Relaxed structures: monolayer PtTe2 on PdTe2

The learned potential PET-MAD placed the sheet on the contact. DFT then relaxed the sheet and the contact's outer planes.

The sheet on a slab of the contact (Pd2PtTe6), relaxed in r2SCAN+rVV10:
9
Lattice="3.9586 0 0 -1.9793 3.4282 0 0 0 28.1431" pbc="T T F"
Te 0 2.285 7.197
Pd 1.979 1.143 8.63
Te 0 0 10.022
Te 0.001 2.284 12.521
Pd 1.981 1.142 13.922
Te -1.978 3.427 15.369
Te 1.986 1.145 18.117
Pt 0.007 2.288 19.513
Te 0.007 0.002 20.926

The sheet on a slab of the contact (Pd24Pt13Te74), relaxed in r2SCAN+rVV10:
111
Lattice="-3.9586 13.713 0 -9.8965 -10.2847 0 0 0 27.8584" pbc="T T F"
Te -6.598 -6.856 7.159
Te -9.567 -4 7.159
Te -5.608 -2.857 7.159
Te -1.649 -1.714 7.159
Te -8.577 0 7.159
Te -4.618 1.143 7.159
Te -0.66 2.286 7.159
Te -11.546 2.857 7.159
Te -7.587 4 7.159
Te -3.629 5.142 7.159
Te -6.598 7.999 7.159
Te -2.639 9.142 7.159
Pd -8.247 -8.571 8.492
Pd -7.257 -4.571 8.492
Pd -3.299 -3.428 8.492
Pd -10.226 -1.714 8.492
Pd -6.268 -0.571 8.492
Pd -2.309 0.571 8.492
Pd -9.237 2.286 8.492
Pd -5.278 3.428 8.492
Pd -1.32 4.571 8.492
Pd -8.247 6.285 8.492
Pd -4.288 7.428 8.492
Pd -3.299 11.427 8.492
Te -8.907 -6.285 9.808
Te -4.948 -5.142 9.808
Te -7.917 -2.285 9.808
Te -3.959 -1.143 9.808
Te 0 0 9.808
Te -10.886 0.571 9.808
Te -6.928 1.714 9.808
Te -2.969 2.857 9.808
Te -9.896 4.571 9.808
Te -5.938 5.714 9.808
Te -1.979 6.857 9.808
Te -4.948 9.713 9.808
Te -9.546 -4.023 12.218
Te -1.687 -1.711 12.205
Te -12.521 -1.163 12.218
Te -8.563 0.031 12.214
Te -4.622 1.187 12.158
Te -0.684 2.254 12.162
Te -11.576 2.854 12.219
Te -7.568 4.026 12.223
Te -3.581 5.127 12.168
Te -6.614 -6.87 12.274
Te -5.611 -2.826 12.261
Te -6.577 7.991 12.273
Pd -11.19 -5.757 13.517
Pd -6.251 -0.51 13.547
Pd -2.349 0.578 13.512
Pd -5.245 3.461 13.519
Pd -3.345 11.41 13.548
Pd -8.295 -8.587 13.557
Pd -7.247 -4.576 13.589
Pd -3.314 -3.422 13.584
Pd -10.188 -1.729 13.554
Pd -9.238 2.331 13.555
Pd -8.24 6.294 13.595
Pd -4.249 7.388 13.556
Te -10.902 0.578 14.796
Te -8.918 -6.318 14.901
Te -4.944 -5.138 14.92
Te -11.787 -3.497 14.867
Te -7.849 -2.238 14.874
Te -3.976 -1.097 14.899
Te -0.1 -0.036 14.878
Te -6.91 1.82 14.875
Te -2.958 2.853 14.894
Te -9.956 4.604 14.887
Te -5.892 5.703 14.902
Te -4.96 9.644 14.875
Te -10.782 -6.305 17.743
Te -2.868 0.544 17.727
Te -4.852 3.996 17.74
Te -6.796 -6.333 17.818
Te -4.891 -2.899 17.817
Te -6.854 0.488 17.831
Te -12.687 3.979 17.828
Te -6.827 7.457 17.825
Te -8.858 -2.915 17.871
Te -8.748 3.959 17.855
Te -2.909 7.471 17.853
Te -4.846 10.893 17.859
Te -10.773 0.547 17.953
Pt -4.846 1.685 19.137
Pt -0.874 1.692 19.139
Pt -8.81 -5.215 19.207
Pt -6.86 -1.785 19.247
Pt -2.907 -1.71 19.192
Pt -10.723 5.116 19.247
Pt -6.786 5.15 19.206
Pt -2.878 5.132 19.154
Pt -8.813 8.55 19.25
Pt -10.813 -1.752 19.284
Pt -12.756 1.727 19.27
Pt -8.766 1.681 19.271
Pt -4.879 8.608 19.256
Te -2.864 2.832 20.51
Te -8.79 -7.489 20.61
Te -10.798 -4.086 20.618
Te -4.879 -0.586 20.597
Te -0.93 -0.553 20.597
Te -6.758 2.86 20.606
Te -4.832 6.298 20.618
Te -6.853 -4.085 20.667
Te -8.804 -0.628 20.682
Te -10.737 2.855 20.68
Te -8.746 6.279 20.669
Te -6.88 9.747 20.665
Te -2.903 9.721 20.686
